Relaxed surfaces of SnTe (Ama2)

Miller indices refer to the conventional cell with roughly a = 4.4 Å, b = 12.3 Å, c = 4.7 Å. A slab's termination, or an adsorbate's site, needn't be the most stable one. Unless it was free, the lattice is the bulk crystal's, which may come from another functional.

A (010) slab (6 Sn and 6 Te atoms), relaxed in r2SCAN+rVV10 with the first 4 atoms held:
12
Lattice="4.4791 0 0 0 4.626 0 0 0 29.7389" pbc="T T F"
Sn 1.12 1.992 13.34
Te 3.359 4.573 13.493
Te 1.12 2.26 16.246
Sn 3.359 4.305 16.399
Te 3.359 2.248 7.219
Sn 1.12 4.292 7.198
Sn 3.359 1.961 10.122
Te 1.12 4.545 10.082
Sn 1.12 4.274 19.617
Te 3.359 2.232 19.657
Sn 3.359 1.979 22.541
Te 1.12 4.561 22.52
